Relaxed surfaces of MoTeSe (C2/m)

Miller indices refer to the conventional cell with roughly a = 13.7 Å, b = 3.3 Å, c = 6.3 Å, beta = 99.1°. A slab's termination, or an adsorbate's site, needn't be the most stable one. Unless it was free, the lattice is the bulk crystal's, which may come from another functional.

A (100) slab (4 Mo, 4 Se and 4 Te atoms), relaxed in r2SCAN+rVV10:
12
Lattice="3.3225 0 0 0 6.2779 0 0 0 25.0986" pbc="T T F"
Se 0 1.112 7.28
Te 1.661 4.33 7.582
Mo 1.661 0.492 9.035
Mo 0 2.725 9.22
Te 0 5.164 10.671
Se 1.661 2.109 10.974
Se 1.661 0.09 14.125
Te 0 3.313 14.428
Mo 0 5.751 15.879
Mo 1.661 1.706 16.064
Te 1.661 4.146 17.517
Se 0 1.087 17.819
